Relaxed structures from a DFT study of Cl substituting for Ti at the coincidence interface of C54 TiSi2(001) with two sheets of graphene

They can include metastable forms and reference structures, such as a clean host or a free molecule. Learned potentials proposed many of the starting structures, and made any amorphous part.

A periodic cell (1 Cl, 64 Si and 31 Ti atoms), relaxed in r2SCAN+rVV10:
96
Lattice="9.5415 0 0 4.7707 8.214 8.507 4.7707 -8.214 8.507" pbc="T T T"
Ti 7.719 -0.045 0.235
Ti 2.942 -0.067 0.255
Ti 4.138 1.977 2.343
Ti 8.909 1.973 2.345
Ti 1.751 -2.113 2.355
Ti 6.527 -2.087 2.361
Si 4.132 -0.79 2.363
Si 8.918 -0.803 2.356
Si 1.747 0.651 2.362
Si 6.531 0.651 2.36
Si 5.354 2.683 4.433
Ti 2.939 4.037 4.446
Ti 2.918 -4.2 4.468
Ti 7.702 -4.133 4.522
Si 10.104 -2.86 4.475
Si 5.318 -2.845 4.477
Si 2.935 -1.398 4.49
Si 7.726 -1.394 4.482
Ti 5.337 -0.078 4.473
Ti 10.111 -0.064 4.489
Si 2.956 1.26 4.473
Si 7.729 1.262 4.461
Si 10.111 2.69 4.471
Ti 7.719 4.025 4.472
Si 4.202 3.317 6.5
Ti 6.523 -6.219 6.634
Ti 11.286 -6.227 6.598
Si 4.122 -4.882 6.601
Si 8.928 -4.903 6.606
Si 11.29 -3.458 6.597
Si 6.512 -3.443 6.612
Ti 4.14 -2.111 6.608
Ti 8.903 -2.138 6.594
Si 6.527 -0.763 6.603
Si 11.299 -0.785 6.62
Si 8.892 0.635 6.585
Si 4.162 0.679 6.613
Ti 6.547 1.997 6.562
Ti 11.315 1.979 6.588
Si 8.927 3.326 6.593
Si 11.318 4.75 6.594
Si 6.542 4.775 6.576
Ti 4.153 6.087 6.608
Ti 8.92 6.101 6.599
Si 12.557 2.909 8.56
Si 5.332 -6.948 8.737
Si 10.12 -6.931 8.749
Si 7.729 -5.511 8.733
Si 12.492 -5.511 8.722
Ti 5.335 -4.183 8.717
Ti 10.11 -4.167 8.734
Si 7.709 -2.857 8.72
Si 12.495 -2.849 8.716
Si 10.078 -1.426 8.726
Si 5.352 -1.344 8.729
Ti 7.707 -0.046 8.736
Si 10.035 1.339 8.66
Si 5.369 1.355 8.698
Si 7.7 2.728 8.712
Ti 10.127 4.042 8.734
Ti 5.329 4.079 8.685
Si 7.709 5.382 8.72
Si 5.329 6.826 8.739
Si 10.096 6.822 8.747
Ti 12.494 -0.053 8.76
Si 12.495 5.422 8.762
Cl 12.761 1.617 10.597
Si 10.844 0.366 10.69
Si 6.522 -4.917 10.845
Si 11.308 -4.897 10.839
Si 8.91 -3.479 10.846
Si 6.476 3.309 10.835
Si 8.843 4.794 10.846
Si 13.685 -3.508 10.852
Ti 6.526 -2.169 10.856
Ti 11.303 -2.143 10.851
Si 13.743 -1.041 10.873
Si 8.766 -0.88 10.902
Si 6.473 0.641 10.873
Ti 8.867 1.982 10.854
Si 13.7 4.784 10.874
Si 11.055 3.524 10.964
Si 14.777 2.627 12.916
Si 10.101 -2.852 12.975
Si 14.859 -2.873 12.988
Si 7.682 -1.421 13.021
Si 12.473 -1.32 12.978
Ti 10.095 -0.079 12.999
Ti 14.874 -0.118 13.034
Si 7.69 1.25 12.989
Si 10.103 2.643 13.003
Si 12.607 1.254 13.138
Si 11.3 -0.77 15.132
Si 16.072 -0.783 15.148
Si 8.906 0.655 15.119
Si 13.711 0.642 15.19

A periodic cell (1 Cl, 64 Si and 31 Ti atoms), relaxed in r2SCAN+rVV10:
96
Lattice="9.5415 0 0 4.7707 8.214 8.507 4.7707 -8.214 8.507" pbc="T T T"
Ti 1.229 -1.825 2.092
Ti 5.991 -1.828 2.094
Si 3.611 -0.508 2.093
Si 8.382 -0.3 2.092
Si 1.237 0.945 2.1
Si 5.986 0.946 2.09
Ti 2.409 -3.934 4.233
Ti 7.238 -3.901 4.156
Si 4.814 -2.58 4.233
Si 9.608 -2.625 4.246
Si 2.422 -1.132 4.233
Si 7.189 -1.111 4.24
Ti 4.813 0.194 4.21
Ti 9.582 0.207 4.233
Si 2.428 1.531 4.21
Si 7.185 1.542 4.21
Si 4.8 2.972 4.217
Si 9.57 2.973 4.208
Si 6.015 -3.21 6.34
Ti 8.377 -1.878 6.345
Si 10.757 -0.553 6.339
Si 5.978 -0.538 6.349
Si 3.604 0.91 6.327
Si 8.357 0.901 6.34
Ti 5.975 2.227 6.333
Ti 10.736 2.216 6.3
Si 3.605 3.548 6.348
Si 8.377 3.57 6.335
Si 10.759 4.991 6.333
Ti 6.014 -5.986 6.361
Ti 10.795 -6 6.395
Si 8.385 -4.664 6.352
Si 3.616 -4.644 6.36
Si 10.773 -3.224 6.365
Ti 3.609 -1.873 6.352
Si 5.978 5.003 6.357
Ti 11.943 0.173 8.449
Si 7.189 2.894 8.432
Si 11.917 2.86 8.398
Si 11.925 5.589 8.448
Ti 7.178 -8.02 8.486
Ti 11.95 -8.005 8.463
Si 4.805 -6.672 8.484
Si 9.562 -6.684 8.485
Si 7.189 -5.242 8.481
Si 11.961 -5.239 8.489
Ti 4.807 -3.911 8.471
Ti 9.573 -3.912 8.486
Si 7.19 -2.588 8.475
Si 11.96 -2.579 8.483
Si 9.565 -1.153 8.479
Si 4.792 -1.137 8.486
Ti 7.167 0.188 8.479
Si 9.566 1.492 8.46
Si 14.285 1.505 8.465
Ti 9.581 4.279 8.465
Ti 14.296 4.314 8.54
Si 7.18 5.635 8.463
Si 4.801 7.103 8.456
Si 9.568 7.083 8.463
Si 6.276 3.713 10.519
Ti 8.38 -5.961 10.601
Ti 13.152 -5.925 10.601
Si 5.995 -4.619 10.599
Si 10.767 -4.619 10.605
Si 8.381 -3.189 10.603
Si 13.152 -3.155 10.602
Ti 5.999 -1.873 10.598
Ti 10.764 -1.871 10.603
Si 8.381 -0.529 10.601
Si 13.153 -0.495 10.6
Si 5.983 0.875 10.612
Si 10.78 0.883 10.59
Ti 8.379 2.211 10.601
Cl 13.167 3.253 10.598
Si 8.386 5.114 10.604
Si 13.152 5.555 10.603
Si 10.499 3.699 10.678
Ti 7.19 -3.912 12.72
Ti 11.956 -3.91 12.733
Si 9.573 -2.587 12.727
Si 14.344 -2.579 12.72
Si 7.196 -1.153 12.723
Si 11.969 -1.134 12.717
Ti 9.596 0.189 12.725
Si 7.193 1.494 12.742
Si 12.017 1.511 12.735
Ti 14.361 0.174 12.754
Si 9.571 2.896 12.77
Si 14.38 2.867 12.814
Ti 13.153 -1.873 14.848
Ti 8.384 -1.879 14.857
Si 15.546 -0.553 14.863
Si 10.785 -0.538 14.852
Si 8.406 0.901 14.864
Si 13.157 0.91 14.876

A periodic cell (1 Cl, 64 Si and 31 Ti atoms), relaxed in r2SCAN+rVV10:
96
Lattice="9.5415 0 0 4.7707 8.214 8.507 4.7707 -8.214 8.507" pbc="T T T"
Si 3.601 -0.709 2.006
Si 8.388 -0.701 2.003
Si 1.215 0.722 1.99
Si 5.99 0.731 1.997
Si 4.805 -2.775 4.143
Si 9.591 -2.788 4.149
Si 2.413 -1.325 4.142
Si 7.212 -1.319 4.131
Ti 4.811 -0.006 4.119
Ti 9.587 0.018 4.138
Si 2.404 1.349 4.079
Si 7.202 1.325 4.116
Si 4.814 2.756 4.079
Si 9.558 2.781 4.117
Si 8.404 -4.847 6.231
Si 6.013 -0.752 6.243
Si 3.55 0.731 6.186
Ti 10.754 2.033 6.206
Ti 6.006 2.066 6.206
Si 3.669 3.374 6.186
Si 10.75 4.856 6.245
Si 3.611 -4.824 6.267
Si 6 -3.408 6.272
Si 10.758 -3.397 6.265
Ti 3.607 -2.063 6.262
Ti 8.373 -2.061 6.264
Si 10.762 -0.736 6.262
Si 8.383 0.729 6.258
Si 8.377 3.374 6.257
Si 5.998 4.84 6.263
Si 4.987 0.927 8.111
Si 11.772 3.173 8.112
Si 4.808 -6.869 8.375
Si 9.567 -6.88 8.364
Si 11.954 -5.453 8.375
Si 7.193 -5.442 8.366
Ti 4.803 -4.131 8.385
Ti 9.574 -4.113 8.386
Si 7.198 -2.802 8.394
Si 11.956 -2.802 8.383
Si 4.795 -1.441 8.427
Si 9.587 -1.35 8.395
Ti 7.22 -0.021 8.411
Ti 11.988 -0.023 8.383
Si 9.617 1.355 8.388
Si 7.141 2.752 8.389
Ti 4.773 4.131 8.384
Ti 9.54 4.129 8.411
Si 7.173 5.454 8.393
Si 11.966 5.545 8.425
Si 4.805 6.906 8.383
Si 9.563 6.906 8.396
Cl 13.153 2.052 9.45
Ti 8.38 -6.166 10.489
Ti 13.151 -6.165 10.498
Si 6.001 -4.842 10.504
Si 10.776 -4.832 10.497
Si 8.39 -3.403 10.515
Si 13.145 -3.409 10.512
Ti 6.009 -2.102 10.532
Ti 10.774 -2.095 10.519
Si 8.405 -0.763 10.54
Si 10.691 0.61 10.53
Ti 8.38 2.051 10.515
Si 6.071 3.494 10.532
Si 8.357 4.868 10.542
Ti 5.987 6.195 10.518
Ti 10.752 6.201 10.531
Si 13.142 -0.86 10.562
Si 6.125 0.627 10.593
Si 10.636 3.474 10.592
Si 13.162 4.964 10.563
Si 12.028 1.411 12.521
Si 14.272 2.692 12.522
Ti 7.18 -4.099 12.626
Ti 11.945 -4.122 12.645
Si 9.576 -2.785 12.648
Si 14.319 -2.79 12.637
Si 7.187 -1.334 12.65
Ti 14.351 -0.031 12.649
Ti 11.952 4.14 12.649
Si 11.941 -1.32 12.657
Ti 9.58 0.001 12.665
Si 7.204 1.356 12.663
Si 9.557 2.746 12.664
Ti 7.182 4.106 12.665
Si 13.13 0.737 14.739
Ti 10.777 2.041 14.746
Ti 15.526 2.058 14.746
Ti 8.383 -2.05 14.768
Ti 13.159 -2.055 14.771
Si 10.776 -0.713 14.772
Si 15.534 -0.705 14.778
Si 8.383 0.714 14.776
Ti 11.959 0.009 16.894
Ti 16.729 0.027 16.891

A periodic cell (64 Si and 32 Ti atoms), relaxed in r2SCAN+rVV10:
96
Lattice="9.5415 0 0 4.7707 8.214 8.507 4.7707 -8.214 8.507" pbc="T T T"
Si 3.611 -0.722 2
Si 8.381 -0.722 2
Si 1.224 0.718 2.001
Si 5.994 0.718 2.001
Si 4.803 -2.775 4.126
Si 9.574 -2.775 4.126
Si 2.416 -1.335 4.127
Si 7.187 -1.335 4.127
Ti 4.802 0.001 4.128
Ti 9.573 0.002 4.128
Si 2.417 1.332 4.126
Si 7.188 1.332 4.126
Si 4.801 2.772 4.127
Si 9.572 2.772 4.127
Si 3.611 -4.829 6.253
Si 8.381 -4.829 6.253
Si 5.994 -3.389 6.254
Si 10.765 -3.389 6.254
Ti 3.609 -2.058 6.252
Ti 8.38 -2.058 6.252
Si 5.996 -0.722 6.253
Si 10.767 -0.722 6.253
Si 3.609 0.719 6.254
Si 8.38 0.718 6.254
Ti 5.994 2.049 6.252
Ti 10.766 2.049 6.252
Si 3.61 3.385 6.253
Si 8.381 3.386 6.253
Si 5.994 4.825 6.254
Si 10.765 4.825 6.254
Si 4.803 -6.882 8.38
Si 9.573 -6.882 8.38
Si 7.187 -5.442 8.381
Si 11.957 -5.442 8.381
Ti 4.802 -4.106 8.382
Ti 9.573 -4.106 8.382
Si 7.188 -2.775 8.38
Si 11.959 -2.775 8.38
Si 4.801 -1.335 8.381
Si 9.572 -1.335 8.381
Ti 7.188 0.002 8.382
Ti 11.959 0.002 8.382
Si 4.803 1.332 8.38
Si 9.573 1.332 8.38
Si 7.186 2.772 8.381
Si 11.957 2.772 8.381
Ti 4.802 4.109 8.382
Ti 9.573 4.109 8.382
Si 7.188 5.439 8.38
Si 11.959 5.439 8.38
Si 4.801 6.879 8.381
Si 9.572 6.879 8.381
Ti 8.38 -6.165 10.506
Ti 13.151 -6.165 10.506
Si 5.996 -4.829 10.507
Si 10.767 -4.829 10.507
Si 8.38 -3.389 10.508
Si 13.15 -3.389 10.508
Ti 5.994 -2.058 10.506
Ti 10.765 -2.058 10.506
Si 8.381 -0.722 10.507
Si 13.152 -0.722 10.507
Si 5.994 0.718 10.508
Si 10.765 0.718 10.508
Ti 8.38 2.049 10.506
Ti 13.151 2.049 10.506
Si 5.996 3.385 10.507
Si 10.767 3.385 10.507
Si 8.38 4.825 10.508
Si 13.15 4.825 10.508
Ti 5.995 6.156 10.506
Ti 10.765 6.156 10.506
Ti 7.188 -4.105 12.635
Ti 11.958 -4.105 12.635
Si 9.573 -2.775 12.633
Si 14.344 -2.775 12.633
Si 7.186 -1.335 12.634
Si 11.957 -1.335 12.634
Ti 9.573 0.002 12.635
Ti 14.344 0.002 12.635
Si 7.188 1.332 12.633
Si 11.959 1.332 12.633
Si 9.572 2.772 12.634
Si 14.342 2.772 12.634
Ti 7.188 4.108 12.635
Ti 11.958 4.109 12.635
Ti 8.38 -2.058 14.759
Ti 13.151 -2.058 14.759
Si 10.767 -0.722 14.76
Si 15.537 -0.722 14.76
Si 8.38 0.719 14.761
Si 13.15 0.718 14.761
Ti 10.765 2.049 14.759
Ti 15.536 2.049 14.759
Ti 11.959 0.002 16.889
Ti 16.729 0.002 16.889

A periodic cell (48 C, 1 Cl, 42 Si and 20 Ti atoms), relaxed in r2SCAN+rVV10 with the first 33 atoms held:
111
Lattice="7.103 4.1253 0 -7.1453 4.1253 0 0.7723 -0.3913 22.6461" pbc="T T T"
C 6.3 3.184 16.144
C 0.373 1.12 16.191
C 2.747 1.121 16.25
C -0.817 1.809 16.179
C 1.558 1.809 16.234
C 3.932 1.809 16.219
C -0.826 3.184 16.191
C 1.55 3.184 16.238
C 3.924 3.184 16.204
C -2.015 3.872 16.206
C 0.36 3.873 16.208
C 2.735 3.872 16.236
C 5.109 3.873 16.162
C 7.485 3.872 16.178
C -2.023 5.246 16.186
C 0.351 5.247 16.192
C 5.1 5.247 16.18
C -0.837 5.934 16.155
C 1.536 5.935 16.239
C 3.912 5.934 16.238
C 1.527 7.309 16.238
C -3.199 3.184 16.254
C -4.39 3.873 16.267
C 2.726 5.246 16.253
Ti 2.7 6.632 19.547
Si 2.602 1.173 19.602
Ti 0.351 2.51 19.553
Ti 5.094 2.506 19.554
Si -1.908 3.836 19.601
Si 2.838 3.839 19.601
Si 7.571 3.85 19.591
Si 0.211 5.307 19.597
Si 4.976 5.291 19.595
Ti 0.773 0.838 1.138
Si -1.579 2.217 1.142
Si 3.176 2.216 1.144
Si -4.03 3.583 1.135
Si 0.728 3.584 1.148
Si 5.484 3.577 1.139
Ti -1.622 4.959 1.143
Ti 3.126 4.963 1.138
Si 0.78 6.343 1.14
Si -0.439 1.53 3.242
Ti -2.806 2.902 3.231
Si -5.151 4.302 3.242
Si 4.345 4.266 3.216
Si -2.842 5.619 3.248
Si 1.905 5.634 3.239
Ti -0.441 7.024 3.242
Ti 1.957 2.902 3.253
Si -0.402 4.29 3.252
Ti 4.351 2.894 5.335
Si 6.707 4.322 5.323
Si 4.316 5.586 5.297
Ti 1.904 7.035 5.329
Si 1.938 1.499 5.38
Ti -0.424 2.908 5.369
Si -2.777 4.294 5.363
Si 1.974 4.311 5.367
Si -0.464 5.626 5.372
Si -3.776 2.338 7.291
Si 3.094 3.468 7.418
Si -1.571 6.315 7.449
Si 0.579 7.713 7.44
Si 0.766 2.234 7.497
Si -1.612 3.59 7.519
Ti 0.796 4.968 7.511
Ti 5.482 4.974 7.492
Ti -4.015 4.934 7.568
Si 1.933 6.764 9.19
Si 3.465 4.896 9.309
Ti 0.752 0.817 9.592
Si -1.459 2.373 9.619
Si 0.681 3.46 9.583
Ti -1.532 5.043 9.604
Si 2.992 2.401 9.692
Si -3.831 4.299 10.148
Cl -0.864 7.268 10.428
C -2.058 2.435 13.036
C 0.316 2.436 12.989
C -0.873 3.125 12.992
C 1.504 3.124 12.978
C -0.882 4.502 13.016
C 1.494 4.501 12.969
C 0.305 5.191 13.03
C 2.68 5.187 13.015
C 0.323 1.061 13.084
C 2.692 2.437 13.074
C -3.247 3.124 13.089
C 3.878 3.124 13.114
C -5.631 4.498 13.133
C -3.257 4.499 13.141
C 3.87 4.497 13.061
C -4.446 5.188 13.146
C -2.07 5.19 13.122
C 5.055 5.185 13.082
C 2.67 6.56 13.078
C 1.481 7.247 13.14
C 6.242 4.499 13.163
C -2.079 6.563 13.194
C 0.296 6.56 13.163
C -0.893 7.25 13.233
Ti -3.226 4.571 21.636
Ti 1.525 4.572 21.637
Ti 6.274 4.569 21.646
Si 1.549 1.842 21.689
Si -0.851 3.175 21.687
Si 3.895 3.174 21.688
Si -0.848 5.963 21.686
Si 3.904 5.965 21.679
Si 1.498 7.303 21.679

A periodic cell (48 C, 1 Cl, 42 Si and 20 Ti atoms), relaxed in r2SCAN+rVV10 with the first 33 atoms held:
111
Lattice="7.103 4.1253 0 -7.1453 4.1253 0 0.7723 -0.3913 22.6461" pbc="T T T"
C 6.3 3.184 16.144
C 0.373 1.12 16.191
C 2.747 1.121 16.25
C -0.817 1.809 16.179
C 1.558 1.809 16.234
C 3.932 1.809 16.219
C -0.826 3.184 16.191
C 1.55 3.184 16.238
C 3.924 3.184 16.204
C -2.015 3.872 16.206
C 0.36 3.873 16.208
C 2.735 3.872 16.236
C 5.109 3.873 16.162
C 7.485 3.872 16.178
C -2.023 5.246 16.186
C 0.351 5.247 16.192
C 5.1 5.247 16.18
C -0.837 5.934 16.155
C 1.536 5.935 16.239
C 3.912 5.934 16.238
C 1.527 7.309 16.238
C -3.199 3.184 16.254
C -4.39 3.873 16.267
C 2.726 5.246 16.253
Ti 2.7 6.632 19.547
Si 2.602 1.173 19.602
Ti 0.351 2.51 19.553
Ti 5.094 2.506 19.554
Si -1.908 3.836 19.601
Si 2.838 3.839 19.601
Si 7.571 3.85 19.591
Si 0.211 5.307 19.597
Si 4.976 5.291 19.595
Ti 0.786 0.826 1.149
Si -1.558 2.206 1.163
Si 3.187 2.206 1.159
Si -4.01 3.571 1.157
Si 0.731 3.572 1.16
Si 5.492 3.57 1.162
Ti -1.608 4.952 1.157
Ti 3.14 4.952 1.155
Si 0.792 6.336 1.155
Si -0.425 1.492 3.267
Ti -2.782 2.879 3.265
Ti 1.963 2.902 3.261
Si -5.136 4.278 3.255
Si -0.386 4.287 3.276
Si 4.362 4.277 3.265
Si -2.835 5.609 3.266
Si 1.916 5.623 3.263
Ti -0.432 7.003 3.274
Si 1.914 1.503 5.341
Ti -0.412 2.877 5.373
Ti 4.34 2.881 5.365
Si -2.71 4.254 5.364
Si 1.942 4.309 5.407
Si 6.72 4.262 5.404
Si -0.413 5.622 5.435
Si 4.299 5.59 5.386
Ti 1.95 7.012 5.372
Si 3.036 3.391 7.418
Ti -3.938 4.961 7.409
Si 0.747 2.125 7.529
Si -3.919 2.322 7.485
Si -6.267 3.766 7.454
Si -1.701 6.228 7.454
Si -1.565 3.486 7.553
Ti 5.484 4.868 7.57
Ti 0.769 4.976 7.663
Si -0.476 7.157 9.206
Si 3.053 4.874 9.26
Si -3.692 3.7 9.498
Si 3.221 2.233 9.615
Si 0.745 3.274 9.61
Si -1.547 2.212 9.733
Ti -1.542 4.906 9.669
Cl -5.375 3.418 10.69
Ti 4.921 3.992 10.746
C 4.968 2.523 12.714
C 3.764 3.213 12.795
C -0.98 4.586 12.774
C -2.184 5.262 12.755
C -0.976 3.211 12.875
C 6.162 3.21 12.876
C 3.756 4.593 12.892
C 6.152 4.586 12.909
C 0.206 5.282 12.936
C 4.949 5.281 12.872
C -2.166 2.534 12.957
C 0.215 2.521 12.973
C 2.583 2.516 12.959
C 1.4 3.212 12.968
C -3.356 4.587 13.03
C 1.391 4.592 13.001
C 0.231 1.15 13.083
C 2.597 1.154 13.142
C -3.346 3.216 13.145
C 2.571 5.285 13.091
C 0.199 6.649 13.094
C 1.41 0.468 13.292
C 2.57 6.645 13.296
C 1.368 7.332 13.355
Ti -3.226 4.564 21.648
Ti 1.523 4.564 21.644
Si 1.551 1.836 21.695
Si -0.854 3.166 21.696
Si 3.893 3.166 21.695
Ti 6.273 4.562 21.658
Si -0.846 5.958 21.695
Si 3.906 5.956 21.688
Si 1.497 7.295 21.687

A periodic cell (48 C, 1 Cl, 42 Si and 20 Ti atoms), relaxed in r2SCAN+rVV10 with the first 33 atoms held:
111
Lattice="7.103 4.1253 0 -7.1453 4.1253 0 0.7723 -0.3913 22.6461" pbc="T T T"
C 6.3 3.184 16.144
C 0.373 1.12 16.191
C 2.747 1.121 16.25
C -0.817 1.809 16.179
C 1.558 1.809 16.234
C 3.932 1.809 16.219
C -0.826 3.184 16.191
C 1.55 3.184 16.238
C 3.924 3.184 16.204
C -2.015 3.872 16.206
C 0.36 3.873 16.208
C 2.735 3.872 16.236
C 5.109 3.873 16.162
C 7.485 3.872 16.178
C -2.023 5.246 16.186
C 0.351 5.247 16.192
C 5.1 5.247 16.18
C -0.837 5.934 16.155
C 1.536 5.935 16.239
C 3.912 5.934 16.238
C 1.527 7.309 16.238
C -3.199 3.184 16.254
C -4.39 3.873 16.267
C 2.726 5.246 16.253
Ti 2.7 6.632 19.547
Si 2.602 1.173 19.602
Ti 0.351 2.51 19.553
Ti 5.094 2.506 19.554
Si -1.908 3.836 19.601
Si 2.838 3.839 19.601
Si 7.571 3.85 19.591
Si 0.211 5.307 19.597
Si 4.976 5.291 19.595
Ti 0.765 0.825 1.159
Si -1.582 2.211 1.167
Si 3.167 2.211 1.174
Si -4.037 3.569 1.164
Si 0.714 3.572 1.173
Si 5.471 3.566 1.167
Ti -1.633 4.953 1.169
Ti 3.119 4.955 1.162
Si 0.771 6.336 1.165
Si -0.456 1.496 3.268
Ti -2.81 2.88 3.273
Ti 1.938 2.889 3.294
Si -5.159 4.28 3.273
Si -0.414 4.285 3.285
Si 4.335 4.261 3.268
Si -2.862 5.609 3.288
Si 1.888 5.62 3.275
Ti -0.458 7.006 3.284
Si 1.922 1.487 5.399
Ti -0.445 2.878 5.378
Ti 4.341 2.885 5.398
Si -2.769 4.267 5.416
Si 1.943 4.306 5.412
Si 6.663 4.292 5.388
Si -0.482 5.615 5.435
Si 4.308 5.581 5.374
Ti 1.911 7.016 5.394
Si -3.821 2.354 7.421
Si 3.077 3.424 7.445
Si -6.384 3.704 7.447
Si 0.766 2.24 7.485
Si -1.715 6.101 7.528
Si -1.578 3.555 7.555
Ti -4.054 4.901 7.616
Ti 5.481 4.942 7.61
Ti 0.761 5.015 7.619
Si 3.201 4.899 9.321
Si -0.431 6.841 9.361
Si 2.044 7.014 9.455
Si 0.794 3.43 9.554
Ti 0.867 0.952 9.663
Si 3.215 2.401 9.717
Si -1.363 2.15 9.788
Cl -2.407 3.89 10.429
Ti 5.078 3.999 10.812
C 0.43 1.158 12.849
C 6.34 4.592 12.791
C -0.796 7.335 12.805
C 1.615 0.467 12.945
C -1.956 1.166 12.896
C 3.967 3.215 12.899
C 3.959 4.594 12.91
C -1.984 6.642 12.885
C 0.399 6.648 12.88
C 0.412 2.528 12.97
C 2.781 2.524 12.992
C 1.597 3.213 12.982
C 1.588 4.593 12.97
C 0.398 5.278 12.96
C 2.767 5.285 12.989
C 1.578 7.337 12.967
C 2.796 1.154 13.07
C -1.964 2.532 13.104
C -0.778 3.217 13.084
C -0.787 4.59 13.072
C -1.976 5.275 13.08
C 2.764 6.653 13.084
C -3.151 3.215 13.205
C -3.159 4.592 13.194
Si 1.549 1.837 21.702
Si -0.859 3.168 21.701
Si 3.886 3.166 21.701
Ti -3.23 4.563 21.654
Ti 1.52 4.563 21.653
Ti 6.27 4.562 21.662
Si -0.85 5.956 21.7
Si 3.902 5.956 21.691
Si 1.491 7.295 21.689

A periodic cell (48 C, 1 Cl, 42 Si and 20 Ti atoms), relaxed in r2SCAN+rVV10 with the first 33 atoms held:
111
Lattice="7.103 4.1253 0 -7.1453 4.1253 0 0.7723 -0.3913 22.6461" pbc="T T T"
C 6.3 3.184 16.144
C 0.373 1.12 16.191
C 2.747 1.121 16.25
C -0.817 1.809 16.179
C 1.558 1.809 16.234
C 3.932 1.809 16.219
C -0.826 3.184 16.191
C 1.55 3.184 16.238
C 3.924 3.184 16.204
C -2.015 3.872 16.206
C 0.36 3.873 16.208
C 2.735 3.872 16.236
C 5.109 3.873 16.162
C 7.485 3.872 16.178
C -2.023 5.246 16.186
C 0.351 5.247 16.192
C 5.1 5.247 16.18
C -0.837 5.934 16.155
C 1.536 5.935 16.239
C 3.912 5.934 16.238
C 1.527 7.309 16.238
C -3.199 3.184 16.254
C -4.39 3.873 16.267
C 2.726 5.246 16.253
Ti 2.7 6.632 19.547
Si 2.602 1.173 19.602
Ti 0.351 2.51 19.553
Ti 5.094 2.506 19.554
Si -1.908 3.836 19.601
Si 2.838 3.839 19.601
Si 7.571 3.85 19.591
Si 0.211 5.307 19.597
Si 4.976 5.291 19.595
Ti 0.778 0.837 1.137
Si -1.574 2.217 1.141
Si 3.181 2.215 1.143
Si -4.025 3.583 1.134
Si 0.733 3.584 1.147
Si 5.489 3.577 1.138
Ti -1.616 4.959 1.141
Ti 3.132 4.963 1.137
Si 0.785 6.342 1.139
Si -0.434 1.528 3.241
Ti -2.8 2.901 3.23
Si -5.145 4.301 3.239
Si -0.396 4.288 3.25
Si 4.351 4.266 3.215
Si -2.836 5.619 3.246
Si 1.911 5.633 3.237
Ti -0.436 7.023 3.239
Ti 1.962 2.901 3.251
Ti 4.36 2.894 5.332
Si 6.718 4.319 5.321
Si 4.325 5.586 5.297
Ti 1.915 7.033 5.326
Si 1.949 1.498 5.377
Ti -0.414 2.907 5.366
Si -2.768 4.293 5.36
Si 1.984 4.31 5.365
Si -0.454 5.625 5.368
Si -3.771 2.332 7.294
Si 3.107 3.47 7.419
Si -1.559 6.315 7.443
Si 0.599 7.709 7.436
Si 0.778 2.229 7.489
Si -1.606 3.585 7.513
Ti 0.801 4.963 7.51
Ti 5.496 4.971 7.49
Ti -4.002 4.932 7.564
Si 1.945 6.746 9.198
Si 3.494 4.891 9.317
Ti 0.773 0.812 9.579
Si -1.443 2.372 9.613
Si 0.7 3.452 9.579
Ti -1.522 5.037 9.595
Si 3.014 2.396 9.692
Si -3.822 4.291 10.145
Cl -0.837 7.261 10.418
C 0.322 2.562 13.017
C 0.313 3.937 12.985
C 2.689 3.936 13.005
C 1.499 4.626 12.977
C 3.875 4.624 13.045
C 3.865 6 13.045
C 1.518 0.499 13.148
C -0.863 1.872 13.058
C 1.512 1.874 13.069
C -2.054 2.563 13.055
C 2.697 2.562 13.071
C -2.062 3.937 13.1
C 5.061 3.937 13.14
C -0.877 4.627 13.064
C 6.247 4.626 13.143
C 1.489 6 13.057
C 2.675 6.687 13.084
C 3.886 1.876 13.163
C 5.07 2.563 13.186
C -4.436 3.935 13.158
C 7.437 3.936 13.178
C -3.251 4.625 13.169
C -0.884 5.999 13.162
C 0.302 6.686 13.157
Ti -3.224 4.571 21.635
Ti 1.526 4.572 21.636
Ti 6.275 4.569 21.645
Si 1.55 1.842 21.688
Si -0.85 3.175 21.686
Si 3.897 3.174 21.688
Si -0.847 5.963 21.686
Si 3.905 5.965 21.679
Si 1.499 7.303 21.678
